Relaxed surfaces of Ti4Co3 (R-3)

Miller indices refer to the conventional cell with roughly a = 11.3 Å, c = 5.2 Å. A slab's termination, or an adsorbate's site, needn't be the most stable one. Unless it was free, the lattice is the bulk crystal's, which may come from another functional.

A (02-21) slab (36 Co and 48 Ti atoms, net moment 27.7 μB), relaxed in r2SCAN:
84
Lattice="7.4012 0 0 2.4614 14.5964 0 0 0 25.4274" pbc="T T F"
Ti 0.968 1.872 7.475
Ti 7.234 4.823 7.744
Ti 8.572 12.181 7.806
Ti 4.942 0.481 8.186
Co 6.179 2.71 8.219
Ti 6.109 7.725 8.189
Co 7.21 10.012 8.19
Ti 3.731 3.132 8.531
Ti 4.823 10.37 8.549
Co 6.25 12.735 8.647
Co 5.038 5.394 8.685
Co 2.559 0.878 9.045
Ti 2.498 5.93 9.008
Ti 3.756 13.297 8.992
Co 3.809 8.094 9.114
Co 1.255 3.545 9.355
Ti 8.67 8.566 9.48
Co 2.443 10.9 9.484
Ti 7.368 1.189 9.723
Co 7.436 6.258 9.823
Co 8.624 13.518 9.871
Ti 6.211 3.928 10.246
Ti 7.408 11.2 10.185
Co 4.885 1.693 10.429
Co 6.151 8.963 10.421
Ti 4.958 6.701 10.709
Ti 6.202 14.006 10.688
Ti 4.856 11.687 10.84
Ti 3.622 4.386 10.886
Ti 2.422 2.046 11.195
Ti 3.638 9.322 11.166
Co 2.445 7.037 11.393
Co 3.714 14.339 11.425
Ti 1.191 4.814 11.709
Ti 2.415 12.106 11.685
Co 8.628 9.738 11.939
Co 7.402 2.461 12.009
Ti 7.437 7.494 12.11
Ti 6.183 0.187 12.183
Co 6.139 5.204 12.47
Co 7.375 12.499 12.457
Ti 4.935 2.918 12.734
Ti 6.167 10.212 12.693
Co 3.727 0.632 12.97
Co 4.963 7.927 12.958
Ti 4.919 12.943 13.244
Ti 3.665 5.637 13.317
Co 3.7 10.67 13.418
Co 2.473 3.393 13.489
Ti 1.285 1.024 13.742
Ti 2.51 8.317 13.718
Co 1.256 6.094 14.034
Co 2.448 13.388 14.003
Ti 8.679 11.084 14.233
Ti 7.464 3.809 14.262
Ti 7.48 8.745 14.541
Ti 6.246 1.444 14.587
Ti 6.144 6.429 14.719
Ti 7.361 13.722 14.74
Co 4.951 4.167 15.007
Co 6.217 11.438 14.998
Ti 3.693 1.931 15.242
Ti 4.891 9.203 15.182
Co 3.666 6.873 15.604
Co 4.939 14.209 15.556
Ti 3.734 11.941 15.704
Co 1.258 2.23 15.944
Ti 2.431 4.565 15.948
Co 2.446 9.586 16.073
Co 7.293 5.037 16.313
Ti 8.604 7.201 16.419
Co 8.543 12.253 16.383
Ti 9.807 14.43 16.436
Co 6.064 7.736 16.743
Co 4.852 0.396 16.78
Ti 6.279 2.761 16.879
Ti 7.371 9.999 16.897
Co 3.892 3.119 17.238
Ti 4.993 5.405 17.239
Co 4.923 10.421 17.209
Ti 6.16 12.65 17.241
Ti 2.529 0.949 17.622
Ti 3.868 8.307 17.684
Ti 2.733 11.259 17.952

A (02-21) slab (18 Co and 24 Ti atoms, net moment 11.3 μB), relaxed in r2SCAN with the first 16 atoms held:
42
Lattice="7.4012 0 0 -1.2307 7.2982 0 0 0 25.1724" pbc="T T F"
Ti -0.05 3.777 10.671
Ti 2.47 2.921 10.926
Ti 4.99 2.065 11.181
Co 0.029 1.268 11.448
Ti 2.474 0.366 11.714
Co 3.715 6.889 11.978
Ti 6.203 6.06 12.155
Co 1.234 5.189 12.442
Ti 3.705 4.382 12.714
Co 6.176 3.575 12.986
Ti 1.207 2.704 13.272
Co 3.694 1.874 13.45
Ti 6.166 1.099 13.714
Co 1.21 0.198 13.979
Ti 2.42 6.699 14.247
Ti 4.94 5.843 14.502
Ti 5.261 0.73 7.442
Ti 1.373 6.362 7.736
Ti 6.104 4.807 8.179
Co 3.681 5.68 8.17
Ti 3.659 3.179 8.51
Co 1.212 4.068 8.651
Ti 1.108 1.499 9.002
Co 6.12 2.361 9.017
Co 3.686 0.673 9.352
Ti 4.996 7.081 9.698
Co 0.025 6.281 9.865
Ti 2.49 5.484 10.208
Co 4.922 4.551 10.396
Ti 0.054 4.975 14.729
Co 2.476 4.174 14.99
Ti 4.893 3.294 15.223
Co 0.018 2.47 15.577
Co 4.993 0.837 15.914
Ti 2.499 1.628 15.898
Co 1.243 6.344 16.306
Ti -1.116 7.26 16.362
Co 6.18 4.698 16.76
Ti 3.661 5.689 16.846
Co 3.676 3.291 17.21
Ti 1.254 3.996 17.229
Ti 6.006 2.323 17.61

A (11-20) slab (12 Co and 16 Ti atoms, net moment 3.4 μB), relaxed in r2SCAN:
28
Lattice="5.2365 0 0 1.7455 6.5262 0 0 0 25.3064" pbc="T T F"
Ti 4.648 3.745 7.43
Co 1.918 3.521 7.928
Ti 2.759 1.162 8.146
Co 5.322 1.517 8.463
Ti 2.542 5.717 8.884
Co 5.222 5.514 9.145
Ti 3.481 3.266 9.636
Ti 0.891 3.234 9.957
Co 1.827 0.887 10.609
Ti 4.391 0.876 10.653
Co 1.795 5.147 11.437
Ti 4.346 5.163 11.473
Ti 2.617 2.779 12.284
Co 5.181 2.8 12.271
Ti 0.874 0.484 13.022
Co 3.546 0.463 13.035
Ti 6.127 4.626 13.833
Co 3.441 4.643 13.869
Co 1.664 2.376 14.697
Ti 4.336 2.387 14.654
Ti 2.6 0.029 15.35
Ti 1.756 6.523 15.67
Co 5.251 4.275 16.161
Ti 2.695 4.073 16.422
Co 3.405 1.746 16.844
Ti 0.732 2.101 17.161
Co 3.318 6.269 17.378
Ti 5.824 6.044 17.877

A (3-2-12) slab (30 Co and 40 Ti atoms, net moment 24.6 μB), relaxed in r2SCAN:
70
Lattice="7.4012 0 0 2.4699 12.2104 0 0 0 23.3346" pbc="T T F"
Ti 6.137 6.983 6.962
Ti 1.187 0.835 7.367
Ti 3.761 2.639 7.351
Ti 6.204 4.266 7.412
Ti 1.345 6.058 7.399
Ti 3.607 7.917 7.423
Ti 6.165 9.71 7.432
Ti 8.645 11.338 7.384
Co 6.179 1.719 7.65
Co 3.773 5.275 7.609
Co 8.575 8.721 7.601
Co 3.704 0.008 7.703
Co 1.27 3.458 7.694
Co 3.678 10.501 7.657
Co 7.392 5.264 9.443
Ti 7.366 7.831 9.429
Co 0.026 0.022 9.545
Ti 5.002 0.835 9.548
Ti 2.478 1.738 9.52
Co 4.92 3.479 9.497
Ti 2.491 4.417 9.526
Ti 4.945 6.112 9.47
Co 2.481 7.005 9.528
Co 4.948 8.689 9.474
Ti 2.473 9.636 9.51
Ti 7.37 2.631 9.55
Co 7.421 10.455 9.556
Ti 4.932 11.29 9.576
Co 1.236 3.477 11.649
Ti 6.189 4.396 11.607
Co 3.732 5.253 11.649
Ti 1.236 6.06 11.633
Co 6.2 6.989 11.615
Ti 1.221 0.842 11.728
Co 6.174 1.761 11.686
Ti 3.705 2.619 11.667
Ti 3.755 7.838 11.651
Ti 8.64 8.724 11.667
Ti 6.124 9.611 11.684
Co 3.68 10.459 11.72
Ti 8.644 11.389 11.702
Co 6.147 12.195 11.686
Ti 4.919 0.821 13.809
Co 2.49 1.76 13.838
Ti 7.441 2.607 13.784
Ti 4.932 3.5 13.814
Ti 2.407 4.403 13.786
Co 7.384 5.216 13.79
Ti 4.948 6.158 13.758
Co 2.459 6.994 13.778
Ti 7.407 7.812 13.825
Co 7.399 10.443 13.807
Co 4.932 8.76 13.86
Ti 2.513 9.618 13.905
Ti 4.935 11.337 13.864
Co 2.487 12.185 13.892
Co 6.14 1.781 15.641
Co 3.706 5.23 15.632
Co 1.231 3.519 15.685
Co 6.202 6.947 15.678
Co 8.706 8.727 15.734
Co 6.106 12.174 15.725
Ti 1.205 0.972 15.923
Ti 3.714 7.738 15.902
Ti 6.273 9.531 15.912
Ti 8.534 11.391 15.936
Ti 3.649 2.599 15.984
Ti 6.222 4.403 15.967
Ti 8.636 6.111 15.95
Ti 3.743 10.466 16.373

A (10-11) slab (36 Co and 48 Ti atoms, net moment 31.6 μB), relaxed in r2SCAN:
84
Lattice="6.7556 0 0 -1.353 12.384 0 0 0 28.5521" pbc="T T F"
Ti 6.163 2.163 7.379
Ti 3.341 3.454 7.839
Ti -0.594 9.847 7.891
Co 4.071 1.224 8.327
Co -0.11 7.323 8.328
Ti 0.605 4.906 8.427
Ti 3.277 11.088 8.407
Co 1.36 2.471 8.845
Co 4.18 8.679 8.858
Ti 0.679 12.358 8.941
Ti 4.7 6.079 8.963
Co 5.391 3.562 9.319
Ti 2.063 7.285 9.42
Co 1.331 9.843 9.424
Ti 6.133 0.919 9.63
Co 2.7 4.733 9.913
Co 5.442 10.886 9.974
Ti -0.707 8.366 10.338
Ti 3.334 2.199 10.382
Co -0.007 5.891 10.649
Co 2.684 12.078 10.66
Ti 0.706 3.435 11.001
Ti 3.424 9.611 10.964
Co 1.338 0.881 11.33
Co 4.014 7.064 11.286
Ti 4.71 4.643 11.615
Ti 0.667 10.83 11.62
Ti 1.39 8.216 11.906
Ti 5.415 2.054 11.953
Ti 2.037 5.722 12.272
Ti 4.734 11.898 12.323
Co 2.717 3.245 12.648
Co 5.429 9.429 12.637
Ti 3.336 0.709 12.998
Ti -0.716 6.896 12.982
Co -0.024 4.414 13.268
Co 2.681 10.593 13.264
Ti 3.424 8.094 13.649
Ti 0.718 1.918 13.651
Co 4.037 5.598 13.976
Co -0.02 11.785 13.976
Ti 4.72 3.11 14.286
Ti 0.678 9.281 14.266
Co 5.418 0.606 14.577
Co 1.361 6.793 14.577
Ti 1.974 4.297 14.904
Ti 4.68 10.473 14.901
Co 2.717 1.798 15.289
Co 5.422 7.978 15.285
Ti 6.114 5.495 15.57
Ti 2.062 11.682 15.554
Co -0.031 2.962 15.915
Co 2.681 9.146 15.905
Ti 0.664 0.494 16.229
Ti 3.361 6.669 16.28
Ti 4.008 4.175 16.646
Ti -0.017 10.337 16.599
Ti 4.731 1.562 16.932
Ti 0.688 7.748 16.938
Co 4.06 11.51 17.222
Co 1.384 5.327 17.266
Ti 1.974 2.78 17.588
Ti 4.692 8.956 17.551
Co 2.714 0.314 17.892
Co 5.405 6.5 17.903
Ti 6.105 4.025 18.214
Ti 2.064 10.192 18.17
Co -0.044 1.505 18.578
Co 2.698 7.659 18.639
Ti -0.735 11.472 18.922
Co 4.067 2.548 19.129
Ti 3.335 5.106 19.132
Co 0.007 8.83 19.233
Ti 4.719 0.033 19.612
Ti 0.698 6.312 19.589
Co 1.218 3.712 19.694
Co 4.038 9.92 19.707
Ti 2.121 1.303 20.145
Ti 4.793 7.485 20.125
Co 5.508 5.068 20.224
Co 1.327 11.167 20.225
Ti 5.992 2.544 20.661
Ti 2.057 8.937 20.714
Ti -0.765 10.228 21.174

A (14-50) slab (30 Co and 40 Ti atoms, net moment 25.9 μB), relaxed in r2SCAN:
70
Lattice="5.2365 0 0 1.7455 17.2667 0 0 0 23.3441" pbc="T T F"
Ti 5.23 7.414 7.004
Ti 2.627 0.018 7.408
Ti 4.362 2.435 7.384
Ti 0.928 4.778 7.403
Ti 4.282 10.01 7.405
Ti 6.101 12.303 7.36
Ti 2.65 14.865 7.378
Ti 2.606 7.397 7.476
Co 3.591 4.936 7.603
Co 1.651 9.83 7.619
Co 5.222 0.018 7.657
Co 1.769 2.433 7.655
Co 3.467 12.372 7.688
Co 5.255 14.825 7.699
Ti 0.858 1.2 9.509
Co 3.472 1.233 9.548
Ti 2.675 3.725 9.491
Co 5.278 3.694 9.525
Co 1.717 6.17 9.468
Ti 4.393 6.156 9.475
Co 3.51 8.62 9.471
Ti 6.079 8.641 9.484
Ti 2.599 11.047 9.548
Co 5.246 11.114 9.523
Ti 1.731 13.569 9.543
Co 3.462 16.024 9.546
Ti 4.351 13.578 9.571
Ti 6.079 16.092 9.569
Co 3.491 4.927 11.635
Ti 0.87 4.998 11.637
Ti 2.62 7.377 11.576
Co 5.212 7.398 11.613
Ti 4.379 9.891 11.607
Co 5.236 0.006 11.709
Ti 1.745 2.467 11.672
Ti 4.364 2.467 11.672
Co 1.765 9.853 11.651
Co 3.472 12.347 11.693
Ti 6.094 12.309 11.738
Co 5.261 14.802 11.731
Ti 4.366 17.202 11.707
Ti 2.617 14.823 11.768
Co 3.449 1.239 13.819
Ti 2.633 3.734 13.835
Co 5.256 3.7 13.796
Ti 4.394 6.108 13.775
Co 1.774 6.176 13.798
Ti 0.886 8.622 13.773
Ti 3.506 8.631 13.801
Co 5.227 11.086 13.821
Ti 2.637 11.153 13.797
Ti 0.816 1.209 13.853
Co 1.727 13.58 13.874
Ti 4.394 13.559 13.86
Co 3.52 16.03 13.876
Ti 6.08 16.045 13.869
Co 5.218 7.375 15.645
Co 1.722 2.5 15.689
Co 3.505 4.915 15.687
Co 1.77 9.828 15.656
Co 3.585 12.37 15.726
Co 6.882 17.264 15.741
Ti 2.563 0.156 15.941
Ti 0.864 4.916 15.936
Ti 6.191 12.19 15.939
Ti 2.63 14.803 15.868
Ti 4.365 2.498 15.96
Ti 2.587 7.335 15.966
Ti 4.372 9.897 15.984
Ti 5.243 14.786 16.34

A (01-12) slab (30 Co and 40 Ti atoms, net moment 22.9 μB), relaxed in r2SCAN with the first 26 atoms held:
70
Lattice="6.7556 0 0 0 11.3037 0 0 0 26.984" pbc="T T F"
Co 1.332 10.507 11.349
Ti 4.776 4.828 11.351
Co 2.712 3.244 11.66
Ti 6.094 8.826 11.677
Ti 0.717 1.653 12.046
Co 4.045 7.263 12.016
Ti 5.403 0 12.409
Ti 2.025 5.652 12.409
Co 0.005 4.041 12.801
Ti 3.332 9.651 12.771
Ti 4.712 2.477 13.14
Co 1.338 8.059 13.158
Co 2.718 0.797 13.468
Ti 6.029 6.476 13.467
Co 4.033 4.855 13.879
Ti 0.722 10.479 13.88
Ti 2.039 3.175 14.206
Co 5.413 8.896 14.189
Co 6.746 1.611 14.545
Ti 3.418 7.305 14.575
Ti 4.726 0 14.938
Ti 1.348 5.652 14.938
Ti 6.034 3.999 15.301
Co 2.706 9.693 15.331
Co 4.039 2.408 15.687
Ti 0.657 8.129 15.67
Ti 2.248 1.878 7.254
Ti 3.377 5.557 7.455
Ti 4.649 9.701 7.878
Co 1.379 4.028 8.047
Ti 6.068 2.503 8.118
Ti 0.564 6.477 8.348
Co 2.756 8.035 8.37
Co 3.985 0.738 8.609
Ti 1.958 10.459 8.77
Co 5.393 4.813 8.96
Ti 3.458 3.177 9.183
Co 6.723 8.876 9.275
Co 1.306 1.597 9.49
Ti 4.784 7.304 9.477
Ti 6.106 0.008 9.743
Ti 2.712 5.675 9.803
Co 4.044 9.728 10.231
Ti 0.651 4.009 10.266
Co 5.446 2.382 10.591
Ti 2.008 8.132 10.604
Ti 3.323 0.798 10.946
Co 0.037 6.448 10.908
Ti 2.029 0.823 16.021
Co 5.403 6.457 16.022
Ti 3.414 4.846 16.389
Co 6.727 10.472 16.424
Co 1.342 3.247 16.739
Ti 4.734 8.836 16.747
Ti 6.114 1.615 17.049
Co 2.703 7.233 17.065
Ti 0.608 5.65 17.528
Co 5.431 4.028 17.728
Ti 2.009 9.635 17.846
Ti 4.033 0.044 17.898
Co 0.045 8.055 18.055
Co 1.328 0.882 18.299
Ti 3.358 2.615 18.284
Co 2.622 4.949 18.645
Ti 4.738 6.409 18.562
Co 3.992 8.685 18.93
Ti 6.28 10.333 18.933
Co 5.484 1.465 19.149
Ti 0.66 3.256 19.119
Ti 2.022 7.209 19.437

A (10-10) slab (24 Co and 32 Ti atoms, net moment 18.3 μB), relaxed in r2SCAN with the first 20 atoms held:
56
Lattice="5.2365 0 0 0 11.3037 0 0 0 27.3524" pbc="T T F"
Ti 0.86 8.129 11.57
Co 3.463 8.059 11.562
Ti 2.606 10.479 11.97
Co 5.208 10.507 12.035
Ti 4.376 1.653 12.449
Co 1.774 1.611 12.505
Co 3.463 4.041 12.942
Ti 0.86 3.999 12.998
Co 0.028 6.449 13.412
Ti 2.631 6.476 13.476
Ti 4.376 8.826 13.876
Co 1.774 8.896 13.885
Ti 0.873 0 14.355
Ti 3.491 0 14.355
Co 5.208 2.408 14.825
Ti 2.606 2.477 14.833
Ti 4.351 4.828 15.233
Co 1.717 4.855 15.298
Ti 0.885 7.305 15.712
Co 3.519 7.263 15.768
Ti 5.227 0.009 7.44
Ti 0.856 8.672 7.556
Co 3.493 9.067 7.666
Ti 2.593 11.301 7.973
Ti 4.324 2.528 8.344
Co 1.641 2.358 8.502
Ti 0.858 4.845 8.659
Co 3.477 4.783 9.029
Ti 2.76 7.231 9.105
Co 0.082 7.288 9.361
Co 1.682 9.676 9.678
Ti 4.346 9.687 9.7
Ti 0.832 0.811 10.138
Co 3.507 0.818 10.142
Co 0.015 3.238 10.602
Ti 2.596 3.175 10.616
Ti 4.362 5.636 11.097
Ti 1.72 5.657 11.061
Co 0.009 9.684 16.242
Ti 2.607 9.648 16.274
Co 1.782 0.777 16.701
Ti 4.388 0.799 16.739
Ti 0.9 3.152 17.142
Co 3.533 3.192 17.166
Ti 2.634 5.606 17.522
Ti 5.231 5.688 17.789
Co 1.706 8.026 18.002
Ti 4.304 8.225 18.205
Co 3.485 10.562 18.338
Ti 0.905 10.482 18.585
Co 0.036 1.581 18.779
Ti 2.612 1.562 19.035
Co 1.809 4.042 19.207
Co 3.653 6.193 19.494
Ti 4.422 3.824 19.553
Ti 1.133 6.436 19.939

A (3-1-21) slab (24 Co and 32 Ti atoms, net moment 19.1 μB), relaxed in r2SCAN with the first 21 atoms held:
56
Lattice="6.7556 0 0 -1.3483 9.4616 0 0 0 26.5693" pbc="T T F"
Co 1.363 1.191 11.239
Ti 6.038 2.779 11.481
Co 4.038 4.431 11.643
Ti 2.029 6.085 11.883
Co 0.021 7.74 12.122
Ti 4.776 9.392 12.285
Co 4.044 1.518 12.526
Ti 2.044 3.164 12.796
Co 0.009 4.808 12.94
Ti 4.781 6.442 13.176
Ti 2.706 8.114 13.394
Ti 1.979 0.325 13.611
Co -0.005 1.958 13.847
Ti 4.716 3.602 13.992
Co 2.716 5.248 14.261
Ti 0.636 6.836 14.503
Co 5.391 8.488 14.665
Ti 4.731 0.681 14.904
Co 2.722 2.336 15.144
Ti 0.722 3.988 15.306
Co 5.397 5.575 15.548
Ti 0.493 8.045 7.464
Ti 4.617 1.743 7.742
Ti 0.483 4.944 8.006
Co 2.631 3.188 8.225
Co 5.489 6.663 8.48
Ti 3.47 8.182 8.466
Co 2.807 0.374 8.782
Ti 0.708 1.885 8.791
Ti 3.465 5.335 9.087
Co 5.441 3.578 9.167
Co 1.391 6.959 9.439
Ti -0.708 8.619 9.779
Co 5.359 0.786 9.904
Ti 3.386 2.409 10.216
Ti 1.317 4.107 10.274
Ti -0.738 5.739 10.611
Co 4.005 7.365 10.798
Ti 2.006 8.984 10.986
Ti 3.422 7.234 15.809
Co 1.381 8.814 15.966
Ti 0.756 0.996 16.191
Ti 5.46 2.676 16.501
Ti 3.356 4.368 16.568
Co 1.341 6.009 16.89
Ti -0.711 7.647 17.189
Co 4.029 9.326 17.199
Ti 3.31 1.442 17.604
Co 1.293 3.177 17.605
Co 3.917 6.315 17.944
Ti 6.038 4.857 17.961
Co 1.429 0.148 18.26
Ti 2.082 8.053 18.278
Co 4.112 3.535 18.542
Ti 6.178 1.825 18.752
Ti 2.095 5.003 19.029

A (4-3-11) slab (30 Co and 40 Ti atoms, net moment 20.6 μB), relaxed in r2SCAN with the first 26 atoms held:
70
Lattice="7.4012 0 0 -1.2392 10.827 0 0 0 26.5878" pbc="T T F"
Ti 6.195 6.234 11.105
Co 1.236 1.809 11.268
Ti 2.457 8.312 11.41
Ti 4.931 3.938 11.638
Ti 6.166 10.392 11.866
Co 1.225 6.068 12.007
Ti 3.668 1.643 12.171
Co 4.903 8.17 12.339
Ti 0.05 3.802 12.52
Co 1.237 10.236 12.669
Ti 3.696 5.907 12.843
Co 6.156 1.579 13.017
Ti -0.059 8.013 13.165
Co 2.49 3.645 13.346
Ti 3.725 10.172 13.515
Co 6.167 5.747 13.679
Ti 1.226 1.423 13.82
Ti 2.461 7.877 14.048
Ti 4.936 3.503 14.276
Co 6.157 10.006 14.417
Ti 1.198 5.581 14.581
Co 3.672 1.282 14.749
Ti 4.982 7.74 14.931
Co 0.006 3.347 15.079
Ti 1.226 9.846 15.253
Co 3.686 5.518 15.427
Ti 0.003 4.721 7.541
Ti 3.731 6.748 7.879
Co 2.213 0.09 7.971
Ti 0.063 8.543 8.066
Co 6.365 2.446 8.167
Ti 4.74 0.144 8.387
Co 2.361 4.66 8.455
Ti 1.412 2.4 8.649
Co 6.134 6.52 8.721
Ti 0.038 0.057 8.809
Ti 4.861 4.264 8.906
Co 2.428 8.678 9.005
Ti 1.248 6.459 9.44
Co 3.722 2.068 9.685
Ti 4.925 8.599 9.684
Co -0.035 4.258 9.939
Ti 1.206 10.671 10.132
Co 3.736 6.337 10.249
Ti 6.219 1.952 10.403
Co -0.048 8.448 10.562
Ti 2.422 4.091 10.783
Co 3.716 10.551 10.854
Ti 6.115 1.106 15.569
Co 0.02 7.547 15.789
Ti 2.465 3.29 15.905
Co 3.667 9.679 16.131
Ti 6.163 5.345 16.342
Ti 1.273 0.993 16.523
Co 4.884 3.145 16.65
Ti 2.476 7.409 16.679
Ti 6.145 9.495 17.034
Co 1.219 5.207 17.111
Co 4.925 7.329 17.359
Ti 3.834 0.992 17.51
Ti -0.238 2.953 17.681
Co 1.265 9.456 17.706
Co 6.281 0.59 17.892
Ti 3.805 5.002 17.998
Co 2.266 2.895 18.223
Ti -0.01 7.21 18.283
Ti 3.646 9.304 18.548
Ti 1.227 0.601 18.95
Co 2.373 6.846 18.923
Ti 1.352 4.721 19.424
